Relaxed point defects in Cu2ZnGeSeS3 (Cm)

Each is one defect in a periodic cell, named by the atoms that it adds and removes. Nearby atoms may have rearranged, and its site needn't be the most stable one. Unless it was free, the lattice is the bulk crystal's, which may come from another functional.

Cu in place of one S atom (Cu13Ge6S17Se6Zn6, charge -1), loosely relaxed in r2SCAN:
48
Lattice="7.5701 -3.7703 -5.3862 -7.6195 3.7703 -5.3846 7.5948 7.5405 -0.0008" pbc="T T T"
Cu 1.818 1.937 -9.809
S 5.648 5.745 -9.5
Zn 1.903 0.051 -8.469
Ge 1.79 3.786 -8.417
Zn 5.644 3.809 -8.13
Ge 5.635 7.539 -8.107
Se -0.004 0.009 -6.767
S 3.76 0.004 -6.832
Se -3.885 3.704 -6.754
S 0.044 3.819 -6.82
Se 3.653 3.798 -6.785
S 7.572 3.768 -6.808
Se 11.353 3.785 -6.762
S 3.827 7.534 -6.751
Se -0.077 7.543 -6.689
Se 7.545 -0.023 -6.636
Cu 7.298 -2.144 -5.53
Cu -3.557 5.665 -5.526
Cu 3.782 -1.742 -5.392
Cu 3.786 1.787 -5.431
Cu 11.364 1.816 -5.354
Cu -0.001 2.021 -5.427
Cu 7.592 5.559 -5.409
Cu 3.762 5.72 -5.369
Cu 7.564 2.031 -5.345
Cu -0.008 5.513 -5.339
Cu 3.793 9.268 -5.313
Cu -0.012 9.542 -5.341
S 5.654 -1.935 -4.075
S 1.887 1.864 -4.145
S -1.882 1.968 -4.144
S 5.639 1.952 -4.117
S 9.473 2.085 -4.134
S -1.9 5.584 -4.059
S 1.884 5.633 -4.091
S 5.68 5.561 -4.145
S 9.472 5.733 -4.149
S 1.877 9.263 -4.117
Zn 5.704 7.529 -2.873
Ge 1.848 0.029 -2.824
Ge 1.835 7.477 -2.758
Zn 5.772 0.035 -2.733
Ge -1.958 3.747 -2.716
Zn 1.935 3.732 -2.739
Ge 5.649 3.77 -2.745
Zn 9.538 3.868 -2.74
S 7.61 7.454 -1.503
S 3.828 3.774 -1.333

Cu in place of one S atom (Cu13Ge6S17Se6Zn6, charge -3), loosely relaxed in r2SCAN:
48
Lattice="7.5701 -3.7703 -5.3862 -7.6195 3.7703 -5.3846 7.5948 7.5405 -0.0008" pbc="T T T"
S 1.919 1.899 -9.485
S 5.561 5.695 -9.482
Ge 1.816 3.745 -8.202
Zn 5.697 3.751 -8.175
Ge 5.496 7.554 -8.179
Ge 5.51 0.141 -8.073
Zn 2.428 -0.065 -7.872
Se -0.071 0.072 -6.976
S -0.039 3.79 -6.881
Se 7.648 -0.032 -6.804
S 7.608 3.801 -6.756
S 3.719 7.5 -6.794
Se 3.684 3.551 -6.723
Se -3.852 3.791 -6.696
Se 11.305 3.897 -6.699
Se 0.024 7.682 -6.579
Cu 4.1 0.823 -6.333
Cu 3.655 -1.543 -5.52
Cu 1.97 0.196 -5.528
Cu 0.095 5.554 -5.468
Cu 7.573 5.719 -5.453
Cu 11.312 1.83 -5.394
Cu 7.456 1.924 -5.406
Cu -0.064 1.958 -5.447
Cu 3.844 5.637 -5.431
Cu -3.743 5.845 -5.365
Cu 3.803 9.277 -5.38
Cu 7.602 -1.954 -5.303
Cu 0.003 9.61 -5.169
S 5.347 1.542 -4.615
S 5.559 -1.973 -4.224
S -1.783 5.68 -4.204
S 9.385 1.847 -4.137
S -1.912 2.027 -4.123
S 1.937 5.736 -4.12
S 5.707 5.789 -4.149
S 1.731 1.815 -3.96
S 9.412 5.77 -4.025
S 1.96 9.45 -4.023
Zn 5.663 0.001 -2.97
Ge 5.804 3.646 -2.964
Ge 1.847 7.572 -2.764
Zn 5.721 7.649 -2.828
Zn 9.426 3.729 -2.722
Zn 2.066 3.862 -2.7
Ge 1.771 0.034 -2.599
S 3.923 3.842 -1.409
S 7.55 7.546 -1.283

Cu in place of one Se atom (Cu13Ge6S18Se5Zn6, charge -1), loosely relaxed in r2SCAN:
48
Lattice="7.5701 -3.7703 -5.3862 -7.6195 3.7703 -5.3846 7.5948 7.5405 -0.0008" pbc="T T T"
S 5.645 5.752 -9.552
S 1.749 1.916 -9.487
Ge 1.836 3.783 -8.21
Zn 5.662 3.828 -8.239
Ge 5.769 7.529 -8.116
Zn 1.592 0.034 -7.972
S 3.754 7.522 -6.915
Se 7.337 0.048 -6.792
S 0.016 3.775 -6.847
Se 11.373 3.838 -6.794
S 7.598 3.873 -6.844
S 3.512 0.076 -6.686
Se -3.861 3.753 -6.67
Se 3.703 3.802 -6.743
Se -0.096 7.515 -6.734
Cu 7.229 7.703 -6.336
Cu 7.525 2.043 -5.482
Cu 7.508 -1.923 -5.427
Cu 3.743 -1.722 -5.365
Cu 11.372 1.848 -5.406
Cu 3.694 5.817 -5.42
Cu 0.018 9.515 -5.363
Cu 3.828 1.807 -5.348
Cu -0.097 5.471 -5.334
Cu -3.894 5.778 -5.334
Cu 3.852 9.229 -5.344
Cu 0.237 2.363 -5.183
Cu 7.558 5.378 -5.224
S -1.587 1.191 -4.72
S 9.44 1.828 -4.196
S 5.63 -1.964 -4.144
S 5.699 1.888 -4.113
S 5.585 5.448 -4.129
S -1.991 5.692 -4.112
S 1.832 5.755 -4.111
S 9.428 5.769 -4.121
S 1.919 9.446 -4.104
S 2.009 1.91 -3.974
Ge -2.275 3.6 -2.978
Zn 5.809 7.421 -2.862
Zn 5.684 -0.068 -2.812
Zn 9.483 3.747 -2.835
Ge 1.868 7.605 -2.8
Ge 1.847 0.032 -2.702
Ge 5.587 3.677 -2.727
Zn 1.813 3.874 -2.649
S 0.029 0.003 -1.376
S 3.785 3.792 -1.366

Cu in place of one Se atom (Cu13Ge6S18Se5Zn6, charge -3), relaxed in r2SCAN:
48
Lattice="7.5701 -3.7703 -5.3862 -7.6195 3.7703 -5.3846 7.5948 7.5405 -0.0008" pbc="T T T"
S 5.612 5.761 -9.593
S 1.814 1.89 -9.445
Zn 5.697 3.872 -8.286
Ge 1.846 3.763 -8.248
Ge 5.643 7.518 -8.025
Zn 1.611 -0.032 -7.429
S 7.63 3.837 -6.868
S 3.545 7.479 -6.914
Se 7.417 0.012 -6.784
S 0.051 3.806 -6.842
Se 3.733 3.796 -6.781
Se 11.401 3.825 -6.842
Se -0.112 7.595 -6.761
S 3.823 0.095 -6.744
Se -3.835 3.764 -6.682
Cu 7.177 7.673 -6.348
Cu 11.363 1.845 -5.457
Cu 7.536 2.018 -5.51
Cu 7.578 -1.955 -5.379
Cu 3.797 -1.724 -5.43
Cu 3.848 1.821 -5.352
Cu 7.699 5.477 -5.379
Cu -0.049 5.558 -5.4
Cu 3.74 5.775 -5.415
Cu 3.766 9.195 -5.423
Cu 0.292 2.206 -5.328
Cu -3.869 5.81 -5.342
Cu 0.041 9.576 -5.306
S -1.669 1.182 -4.816
S 5.644 -1.957 -4.152
S 9.443 1.82 -4.233
S 5.686 5.467 -4.209
S -1.929 5.755 -4.16
S 5.729 1.9 -4.112
S 1.86 5.729 -4.132
S 9.511 5.745 -4.136
S 1.944 9.467 -4.063
S 2.02 1.905 -4.006
Ge -2.118 3.609 -3.062
Zn 9.398 3.743 -2.895
Zn 5.837 7.455 -2.937
Zn 5.724 -0.085 -2.828
Ge 5.606 3.717 -2.777
Ge 1.888 7.604 -2.849
Ge 1.882 0.017 -2.741
Zn 1.839 3.859 -2.679
S 0.05 0.013 -1.415
S 3.801 3.793 -1.422

Cu in place of one Se atom (Cu13Ge6S18Se5Zn6, charge -2, atomic moments summing to 0.7 μB), loosely relaxed in r2SCAN:
48
Lattice="7.5701 -3.7703 -5.3862 -7.6195 3.7703 -5.3846 7.5948 7.5405 -0.0008" pbc="T T T"
S 5.628 5.755 -9.557
S 1.773 1.894 -9.446
Ge 1.826 3.773 -8.215
Zn 5.669 3.848 -8.247
Ge 5.698 7.525 -8.055
Zn 1.597 0.006 -7.76
S 3.63 7.496 -6.923
Se 7.381 0.038 -6.766
S 0.017 3.797 -6.833
Se 3.702 3.798 -6.753
Se 11.374 3.83 -6.803
S 7.602 3.865 -6.84
S 3.684 0.084 -6.713
Se -3.866 3.751 -6.67
Se -0.12 7.555 -6.733
Cu 7.25 7.693 -6.363
Cu 7.519 2.043 -5.476
Cu 7.533 -1.937 -5.387
Cu 3.759 -1.724 -5.384
Cu 11.364 1.842 -5.412
Cu 3.688 5.793 -5.415
Cu 3.805 9.196 -5.39
Cu 3.828 1.818 -5.347
Cu 7.577 5.424 -5.268
Cu -0.088 5.509 -5.347
Cu -3.891 5.781 -5.323
Cu 0.027 9.552 -5.33
Cu 0.208 2.313 -5.209
S -1.637 1.137 -4.795
S 9.431 1.825 -4.201
S 5.623 -1.963 -4.132
S 5.698 1.895 -4.098
S 5.6 5.454 -4.144
S -1.972 5.72 -4.116
S 1.83 5.747 -4.103
S 9.445 5.771 -4.135
S 1.932 9.46 -4.077
S 1.994 1.907 -3.998
Ge -2.192 3.598 -2.998
Zn 9.414 3.758 -2.862
Zn 5.806 7.446 -2.888
Zn 5.688 -0.076 -2.809
Ge 1.865 7.612 -2.808
Ge 1.848 0.03 -2.718
Ge 5.578 3.694 -2.732
Zn 1.822 3.857 -2.658
S 0.026 0.017 -1.389
S 3.78 3.785 -1.373

Cu in place of one Ge atom (Cu13Ge5S18Se6Zn6, charge -3), relaxed in r2SCAN:
48
Lattice="7.5701 -3.7703 -5.3862 -7.6195 3.7703 -5.3846 7.5948 7.5405 -0.0008" pbc="T T T"
S 1.863 1.927 -9.508
S 5.643 5.731 -9.532
Zn 5.703 3.694 -8.289
Ge 1.834 3.757 -8.166
Ge 5.629 7.559 -8.174
Zn 2.034 0.005 -8.106
S 3.815 -0.009 -6.762
Se 7.477 -0.003 -6.754
S 0.016 3.761 -6.803
S 7.597 3.767 -6.821
Se 7.539 7.534 -6.781
S 3.799 7.55 -6.836
Se -3.883 3.777 -6.721
Se 3.741 3.776 -6.743
Se 11.325 3.774 -6.749
Se -0.063 7.55 -6.748
Cu 7.601 -1.956 -5.405
Cu 3.76 -1.764 -5.379
Cu 3.773 1.732 -5.378
Cu 11.374 1.76 -5.393
Cu 7.587 1.941 -5.423
Cu -0.032 1.967 -5.373
Cu -0.034 5.515 -5.373
Cu 7.569 5.528 -5.4
Cu -3.801 5.813 -5.386
Cu 3.783 5.774 -5.401
Cu 3.804 9.272 -5.353
Cu -0.011 9.543 -5.386
S -1.915 1.934 -4.155
S 5.684 1.94 -4.158
S -1.923 5.629 -4.175
S 5.674 -1.933 -4.143
S 9.477 1.836 -4.123
S 1.872 1.859 -4.119
S 5.678 5.597 -4.127
S 1.878 5.725 -4.147
S 9.448 5.723 -4.121
S 1.883 9.372 -4.129
Zn 5.736 7.633 -2.885
Ge 1.834 0.036 -2.776
Zn 5.718 0.012 -2.799
Cu -2.035 3.782 -2.843
Ge 5.639 3.763 -2.786
Zn 9.514 3.782 -2.806
Ge 1.845 7.544 -2.783
Zn 1.822 3.794 -2.706
S 3.816 3.793 -1.457
S 0.025 0.007 -1.414

Cu in place of one Ge atom (Cu13Ge5S18Se6Zn6, charge -2, atomic moments summing to 0.9 μB), loosely relaxed in r2SCAN:
48
Lattice="7.5701 -3.7703 -5.3862 -7.6195 3.7703 -5.3846 7.5948 7.5405 -0.0008" pbc="T T T"
S 1.856 1.939 -9.515
S 5.645 5.729 -9.532
Zn 5.701 3.721 -8.251
Ge 1.833 3.76 -8.16
Ge 5.631 7.554 -8.179
Zn 1.99 0.004 -8.134
S 3.807 0.01 -6.813
Se 7.497 0 -6.757
S 0.012 3.765 -6.798
S 7.602 3.766 -6.809
Se 11.332 3.789 -6.759
S 3.805 7.544 -6.838
Se 7.532 7.532 -6.768
Se -3.879 3.778 -6.716
Se 3.734 3.779 -6.731
Se -0.066 7.544 -6.738
Cu 7.596 -1.963 -5.414
Cu 3.76 -1.739 -5.403
Cu 3.757 1.718 -5.391
Cu 11.377 1.785 -5.401
Cu 7.584 1.936 -5.416
Cu -0.031 1.964 -5.368
Cu -0.052 5.531 -5.361
Cu 7.569 5.525 -5.391
Cu -3.795 5.822 -5.379
Cu 3.767 5.774 -5.392
Cu 3.805 9.271 -5.361
Cu -0.013 9.547 -5.395
S -1.92 1.91 -4.151
S 5.675 1.941 -4.157
S 5.672 -1.933 -4.148
S 9.479 1.829 -4.123
S 1.873 1.852 -4.119
S -1.94 5.641 -4.143
S 5.673 5.583 -4.13
S 1.867 5.721 -4.132
S 9.459 5.725 -4.134
S 1.881 9.363 -4.139
Cu -2.002 3.776 -2.853
Zn 5.751 7.6 -2.882
Ge 1.848 0.027 -2.774
Zn 5.716 0.012 -2.799
Ge 5.641 3.758 -2.786
Zn 9.522 3.774 -2.81
Ge 1.84 7.547 -2.78
Zn 1.848 3.785 -2.707
S 0.036 0.006 -1.42
S 3.829 3.798 -1.443

Zn in place of one S atom (Cu12Ge6S17Se6Zn7, charge +2), relaxed in r2SCAN:
48
Lattice="7.5701 -3.7703 -5.3862 -7.6195 3.7703 -5.3846 7.5948 7.5405 -0.0008" pbc="T T T"
S 1.89 1.954 -9.572
S 5.646 5.714 -9.549
Zn 1.631 0.006 -8.398
Zn 5.744 3.75 -8.245
Ge 1.82 3.766 -8.185
Ge 5.602 7.517 -8.18
Se 7.53 -0.006 -6.802
Se 3.754 3.706 -6.788
S 0.029 3.777 -6.818
S 7.607 3.757 -6.825
Se 11.351 3.846 -6.779
S 3.804 7.502 -6.819
Se -3.86 3.768 -6.737
Se 7.503 7.532 -6.727
Se -0.058 7.558 -6.734
Zn 3.666 0.016 -6.539
Cu 7.598 -1.97 -5.418
Cu 11.381 1.817 -5.426
Cu 7.598 1.948 -5.437
Cu -0.035 1.991 -5.427
Cu 7.533 5.501 -5.409
Cu 0.035 5.556 -5.417
Cu 3.79 5.712 -5.407
Cu -3.747 5.794 -5.425
Cu 3.811 9.27 -5.415
Cu -0.024 9.545 -5.388
Cu 3.743 2.054 -5.106
Cu 11.323 5.524 -5.135
S 9.482 1.812 -4.157
S -1.909 1.958 -4.18
S -1.873 5.597 -4.192
S 1.908 9.356 -4.178
S 5.713 -1.933 -4.134
S 1.8 1.794 -4.138
S 5.734 1.958 -4.127
S 5.668 5.602 -4.146
S 1.895 5.728 -4.148
S 9.389 5.714 -4.129
Zn 5.77 7.57 -2.852
Zn 5.729 0.011 -2.79
Zn 9.528 3.736 -2.807
Ge -1.979 3.783 -2.814
Zn 1.962 3.784 -2.829
Ge 5.666 3.804 -2.773
Ge 1.838 7.554 -2.787
Ge 1.847 -0.016 -2.734
S 0.031 0.007 -1.418
S 3.842 3.805 -1.438

Zn in place of one S atom (Cu12Ge6S17Se6Zn7, charge -2), loosely relaxed in r2SCAN:
48
Lattice="7.5701 -3.7703 -5.3862 -7.6195 3.7703 -5.3846 7.5948 7.5405 -0.0008" pbc="T T T"
S 1.924 1.873 -9.482
S 5.599 5.646 -9.53
Zn 5.724 3.665 -8.263
Ge 1.767 3.772 -8.268
Ge 5.603 7.45 -8.166
Zn 2.109 0.004 -7.881
S -0.071 3.822 -6.943
Se 7.796 -0.095 -6.842
S 7.584 3.744 -6.817
Se -3.885 3.775 -6.783
Se 3.679 3.819 -6.827
Se 11.336 3.792 -6.786
Se 7.503 7.523 -6.801
S 3.78 7.561 -6.845
Se 0.015 7.621 -6.642
Zn 3.969 0.073 -6.401
Cu -0.151 2.034 -5.588
Cu 7.473 1.873 -5.531
Cu 7.685 -2.032 -5.391
Cu 11.331 1.764 -5.421
Cu 0.054 5.534 -5.449
Cu 7.507 5.544 -5.444
Cu -3.762 5.781 -5.406
Cu 3.825 5.797 -5.414
Cu 3.749 9.303 -5.385
Cu 0.001 9.57 -5.283
Cu 3.419 2.174 -5.192
Cu 11.278 5.456 -5.142
S 5.372 1.232 -4.817
S 5.712 -2.09 -4.194
S 9.369 1.843 -4.211
S -1.919 1.952 -4.205
S -1.831 5.548 -4.195
S 1.92 5.728 -4.152
S 1.603 1.831 -4.097
S 5.681 5.68 -4.136
S 9.361 5.687 -4.116
S 1.906 9.436 -4.055
Zn 5.622 -0.084 -2.963
Ge 5.831 3.572 -2.974
Zn 5.764 7.589 -2.892
Ge 1.793 -0.005 -2.776
Zn 9.462 3.723 -2.755
Zn 2.164 3.798 -2.792
Ge 1.834 7.559 -2.805
Ge -1.876 3.734 -2.713
S 3.979 3.777 -1.431
S 7.604 7.508 -1.406

Zn in place of one S atom (Cu12Ge6S17Se6Zn7, charge -4), loosely relaxed in r2SCAN:
48
Lattice="7.5701 -3.7703 -5.3862 -7.6195 3.7703 -5.3846 7.5948 7.5405 -0.0008" pbc="T T T"
Zn 2.062 2.157 -9.982
S 5.632 5.679 -9.408
Zn 1.636 0.165 -8.627
Ge 1.971 3.858 -8.234
Zn 5.675 3.769 -8.063
Ge 5.552 7.496 -8.051
Ge 5.626 0.205 -7.728
S 3.39 -0.01 -7.01
Se -0.061 0.058 -6.78
Se -3.849 3.704 -6.752
S 0.078 3.815 -6.811
S 7.606 3.677 -6.678
Se 11.338 3.804 -6.725
S 3.774 7.624 -6.699
Se 3.75 3.858 -6.571
Se -0.02 7.562 -6.611
Se 8.21 -0.434 -6.194
Cu -3.311 5.776 -5.838
Cu 3.691 -1.682 -5.454
Cu 3.683 1.642 -5.505
Cu 7.692 1.793 -5.357
Cu -0.045 2.054 -5.364
Cu 7.54 5.577 -5.409
Cu 11.391 1.795 -5.348
Cu -0.113 5.534 -5.318
Cu -0.066 9.565 -5.294
Cu 3.672 5.848 -5.24
Cu 3.817 9.338 -5.183
Cu 7.602 -2.679 -5.053
S 5.645 1.402 -4.43
S 5.662 6.014 -4.217
S 5.621 -2.1 -4.127
S 1.878 1.852 -4.13
S -2.026 5.707 -4.068
S 9.448 5.759 -4.127
S 1.846 9.226 -4.075
S 9.548 2.097 -4.012
S -1.891 2.222 -4.044
S 1.794 5.602 -3.995
Ge 5.895 3.764 -3.167
Zn 5.679 7.813 -2.899
Zn 5.838 -0.127 -2.829
Ge 1.834 0.042 -2.796
Ge 1.818 7.46 -2.699
Zn 2.115 3.673 -2.625
Zn 9.492 3.926 -2.645
S 4.099 3.908 -1.51
S 7.582 7.413 -1.531

Zn in place of one S atom (Cu12Ge6S17Se6Zn7, charge +1, atomic moments summing to 0.7 μB), relaxed in r2SCAN:
48
Lattice="7.5701 -3.7703 -5.3862 -7.6195 3.7703 -5.3846 7.5948 7.5405 -0.0008" pbc="T T T"
S 1.904 1.932 -9.558
S 5.641 5.71 -9.547
Zn 1.684 0.001 -8.307
Zn 5.76 3.722 -8.272
Ge 1.831 3.757 -8.197
Ge 5.572 7.523 -8.188
Se 7.567 -0.014 -6.769
Se 3.767 3.709 -6.797
S 0.041 3.773 -6.832
S 7.619 3.763 -6.832
Se 11.353 3.846 -6.776
S 3.776 7.506 -6.83
Se 7.451 7.534 -6.754
Se -3.859 3.765 -6.738
Se -0.064 7.551 -6.732
Zn 3.585 0.029 -6.582
Cu 7.617 -1.991 -5.399
Cu 11.385 1.809 -5.431
Cu -0.028 1.99 -5.445
Cu 7.601 1.96 -5.436
Cu 0.047 5.53 -5.416
Cu 7.535 5.514 -5.422
Cu 3.796 5.715 -5.418
Cu -3.747 5.787 -5.425
Cu 3.817 9.264 -5.415
Cu -0.017 9.545 -5.378
Cu 3.734 2.051 -5.114
Cu 11.313 5.54 -5.145
S 9.49 1.811 -4.16
S -1.895 1.964 -4.183
S -1.857 5.579 -4.198
S 1.909 9.373 -4.172
S 5.705 -1.926 -4.146
S 1.794 1.812 -4.118
S 5.73 1.953 -4.136
S 5.669 5.609 -4.141
S 1.907 5.734 -4.148
S 9.381 5.716 -4.119
Zn 5.769 7.593 -2.864
Zn 5.731 0.012 -2.793
Zn 9.502 3.738 -2.812
Ge -1.993 3.778 -2.755
Zn 1.944 3.802 -2.805
Ge 5.668 3.803 -2.778
Ge 1.851 7.563 -2.798
Ge 1.843 -0.005 -2.739
S 0.028 0.001 -1.415
S 3.849 3.798 -1.442

Zn in place of one S atom (Cu12Ge6S17Se6Zn7, charge -1, atomic moments summing to 0.8 μB), loosely relaxed in r2SCAN:
48
Lattice="7.5701 -3.7703 -5.3862 -7.6195 3.7703 -5.3846 7.5948 7.5405 -0.0008" pbc="T T T"
S 1.913 1.882 -9.489
S 5.601 5.642 -9.533
Ge 1.757 3.772 -8.254
Zn 5.731 3.683 -8.246
Ge 5.628 7.44 -8.16
Zn 2.102 -0.018 -7.965
Se 7.738 -0.114 -6.872
S -0.074 3.818 -6.923
S 7.591 3.743 -6.808
Se -3.884 3.781 -6.78
Se 3.681 3.817 -6.83
Se 11.333 3.793 -6.793
Se 7.531 7.523 -6.775
S 3.803 7.555 -6.842
Se 0.013 7.628 -6.658
Zn 3.981 0.085 -6.377
Cu -0.155 2.028 -5.554
Cu 7.494 1.858 -5.544
Cu 0.044 5.56 -5.453
Cu 7.669 -2.028 -5.39
Cu 11.322 1.777 -5.416
Cu 7.504 5.536 -5.422
Cu -3.764 5.787 -5.403
Cu 3.816 5.793 -5.407
Cu 3.751 9.307 -5.397
Cu -0.007 9.569 -5.298
Cu 3.481 2.208 -5.152
Cu 11.3 5.442 -5.142
S 5.414 1.24 -4.803
S 5.723 -2.092 -4.174
S 9.366 1.837 -4.202
S -1.941 1.955 -4.188
S -1.847 5.561 -4.195
S 1.907 5.723 -4.156
S 1.635 1.819 -4.13
S 5.67 5.661 -4.133
S 9.38 5.694 -4.133
S 1.9 9.423 -4.075
Zn 5.63 -0.087 -2.949
Ge 5.786 3.581 -2.946
Zn 5.769 7.572 -2.88
Ge 1.807 -0.009 -2.775
Ge -1.889 3.75 -2.757
Zn 9.487 3.725 -2.764
Zn 2.129 3.787 -2.819
Ge 1.827 7.55 -2.805
S 3.926 3.787 -1.426
S 7.616 7.513 -1.414

Zn in place of one Se atom (Cu12Ge6S18Se5Zn7, charge -2), loosely relaxed in r2SCAN:
48
Lattice="7.5701 -3.7703 -5.3862 -7.6195 3.7703 -5.3846 7.5948 7.5405 -0.0008" pbc="T T T"
S 5.577 5.737 -9.552
S 1.823 1.847 -9.418
Ge 1.833 3.737 -8.177
Zn 5.674 3.847 -8.237
Ge 5.577 7.55 -8.062
Zn 1.708 0.01 -7.809
S 7.628 3.722 -6.869
S 3.563 7.633 -6.911
S 3.841 -0.007 -6.821
Se 7.54 -0.044 -6.753
S -0.007 3.702 -6.849
Se 11.389 3.699 -6.835
Se -3.862 3.764 -6.749
Se 3.735 3.788 -6.716
Se -0.199 7.465 -6.739
Zn 7.386 7.51 -6.405
Cu 3.842 -1.842 -5.502
Cu 3.829 5.882 -5.497
Cu 7.602 -2.061 -5.369
Cu 3.821 1.743 -5.393
Cu 11.327 1.711 -5.405
Cu 7.538 1.975 -5.41
Cu 0.025 5.452 -5.391
Cu 3.674 9.313 -5.38
Cu -0.047 9.444 -5.389
Cu 7.794 5.25 -5.308
Cu -3.848 5.679 -5.277
Cu 0.052 2.221 -5.197
S 5.963 6.406 -4.848
S 5.659 -1.999 -4.187
S -1.959 2.072 -4.179
S 1.962 5.682 -4.17
S 1.938 1.816 -4.104
S 5.681 1.845 -4.122
S 9.435 1.783 -4.15
S -1.886 5.635 -4.129
S 9.59 5.681 -4.141
S 1.824 9.43 -4.056
Zn 5.695 -0.08 -2.904
Ge 5.485 3.944 -2.949
Zn 5.819 7.612 -2.921
Ge 1.86 -0.032 -2.776
Zn 9.318 3.722 -2.79
Ge -1.944 3.837 -2.768
Ge 1.891 7.534 -2.846
Zn 1.985 3.781 -2.731
S 7.637 7.493 -1.433
S 3.765 3.646 -1.319

Zn in place of one Se atom (Cu12Ge6S18Se5Zn7, charge -4), loosely relaxed in r2SCAN:
48
Lattice="7.5701 -3.7703 -5.3862 -7.6195 3.7703 -5.3846 7.5948 7.5405 -0.0008" pbc="T T T"
S 5.597 5.764 -9.542
S 1.704 1.777 -9.29
Zn 5.726 3.82 -8.268
Ge 1.85 3.756 -8.224
Ge 5.466 7.556 -8.054
Zn 1.505 0.028 -7.334
S 7.715 3.734 -6.892
Se 11.482 3.76 -6.912
S 3.439 7.527 -6.936
S 0.059 3.827 -6.85
Se 3.752 3.81 -6.769
Se 7.328 -0.016 -6.701
Se -3.861 3.746 -6.697
Se -0.265 7.548 -6.663
S 3.67 0.141 -6.577
Zn 6.946 7.579 -6.23
Cu 8.09 5.563 -5.71
Cu 3.788 -1.809 -5.473
Cu 11.364 1.802 -5.456
Cu 0.395 2.117 -5.478
Cu 3.808 5.844 -5.456
Cu 7.564 -2.02 -5.357
Cu 7.532 1.989 -5.405
Cu 3.682 9.199 -5.436
Cu 3.859 1.913 -5.251
Cu -0.031 5.518 -5.31
Cu 0.016 9.554 -5.337
Cu -3.94 5.59 -5.11
S -1.699 1.615 -4.787
S 5.993 5.88 -4.778
S 9.445 1.834 -4.175
S 5.607 -1.973 -4.133
S -1.934 5.614 -4.051
S 1.95 5.639 -4.123
S 9.562 5.702 -4.073
S 1.973 1.924 -3.963
S 5.721 1.966 -4.014
S 1.903 9.453 -4.026
Zn 5.859 7.512 -3.154
Zn 5.713 -0.016 -2.857
Ge -2.26 3.537 -2.861
Ge 1.94 7.535 -2.885
Zn 9.167 3.73 -2.797
Ge 5.301 4.007 -2.761
Ge 1.87 0.016 -2.741
Zn 1.807 3.817 -2.52
S 0.008 -0.004 -1.467
S 3.588 3.594 -1.114

Zn in place of one Se atom (Cu12Ge6S18Se5Zn7, charge +1, atomic moments summing to 0.7 μB), loosely relaxed in r2SCAN:
48
Lattice="7.5701 -3.7703 -5.3862 -7.6195 3.7703 -5.3846 7.5948 7.5405 -0.0008" pbc="T T T"
S 1.788 1.916 -9.515
S 5.562 5.739 -9.528
Zn 2.048 0.02 -8.183
Ge 1.79 3.756 -8.168
Zn 5.618 3.802 -8.238
Ge 5.633 7.531 -8.069
S 3.867 -0.013 -6.792
S -0.052 3.692 -6.84
S 7.538 3.854 -6.841
S 3.716 7.556 -6.796
Se 7.533 0.028 -6.729
Se -3.903 3.766 -6.731
Se 3.675 3.764 -6.735
Se 11.269 3.767 -6.743
Se -0.106 7.516 -6.726
Zn 0.086 0.018 -6.55
Cu 7.508 -1.99 -5.389
Cu 3.76 -1.791 -5.399
Cu 3.783 1.753 -5.393
Cu 11.291 1.765 -5.379
Cu 7.517 2.076 -5.427
Cu -0.059 5.451 -5.405
Cu -3.871 5.752 -5.374
Cu 3.708 5.781 -5.404
Cu 3.716 9.293 -5.364
Cu -0.096 9.521 -5.376
Cu 0.014 2.168 -5.212
Cu 7.578 5.385 -5.233
S -1.958 1.922 -4.152
S 5.62 5.606 -4.151
S 5.622 -1.974 -4.131
S 1.905 1.814 -4.109
S 9.399 1.81 -4.132
S 5.653 1.953 -4.134
S -1.953 5.59 -4.143
S 1.82 5.741 -4.136
S 9.47 5.741 -4.133
S 1.807 9.419 -4.114
Zn 5.654 -0.033 -2.857
Ge -1.915 3.78 -2.789
Zn 1.931 3.808 -2.796
Ge 5.617 3.763 -2.762
Zn 9.486 3.756 -2.796
Zn 5.688 7.532 -2.789
Ge 1.812 7.575 -2.788
Ge 1.801 0.004 -2.73
S 3.809 3.77 -1.407
S 7.575 7.54 -1.406

Zn in place of one Se atom (Cu12Ge6S18Se5Zn7, charge -5, atomic moments summing to 0.7 μB), loosely relaxed in r2SCAN:
48
Lattice="7.5701 -3.7703 -5.3862 -7.6195 3.7703 -5.3846 7.5948 7.5405 -0.0008" pbc="T T T"
S 5.582 5.77 -9.528
S 1.676 1.652 -9.29
Ge 1.888 3.731 -8.3
Zn 5.709 3.819 -8.266
Ge 5.454 7.56 -8.03
Zn 1.514 0.015 -7.353
S 7.688 3.735 -6.934
S 0.076 3.822 -6.888
Se 11.494 3.768 -6.941
S 3.428 7.529 -6.905
Se 3.784 3.787 -6.752
Se 7.339 -0.016 -6.687
Se -3.836 3.752 -6.691
Se -0.266 7.548 -6.651
S 3.674 0.14 -6.545
Zn 6.966 7.588 -6.219
Cu 8.089 5.554 -5.749
Cu 3.781 -1.83 -5.473
Cu 11.359 1.832 -5.467
Cu 0.381 2.16 -5.468
Cu 7.543 -2.034 -5.351
Cu 7.538 2.011 -5.418
Cu 3.813 5.824 -5.449
Cu 3.69 9.222 -5.427
Cu -0.031 5.496 -5.329
Cu 0.004 9.553 -5.318
Cu 3.886 1.922 -5.218
Cu -3.952 5.574 -5.086
S -1.688 1.61 -4.768
S 6 5.873 -4.779
S 9.447 1.934 -4.213
S 5.591 -1.975 -4.116
S 1.945 5.644 -4.128
S 9.551 5.621 -4.108
S 1.99 2.028 -3.995
S 5.75 1.956 -3.993
S -1.93 5.61 -4.049
S 1.901 9.473 -4.028
Zn 5.88 7.492 -3.149
Ge 1.938 7.546 -2.895
Ge 1.852 0.03 -2.775
Zn 5.716 -0.025 -2.826
Ge -2.262 3.542 -2.839
Zn 9.164 3.738 -2.802
Ge 5.297 3.991 -2.752
Zn 1.819 3.843 -2.519
S 7.535 7.524 -1.448
S 3.584 3.598 -1.08
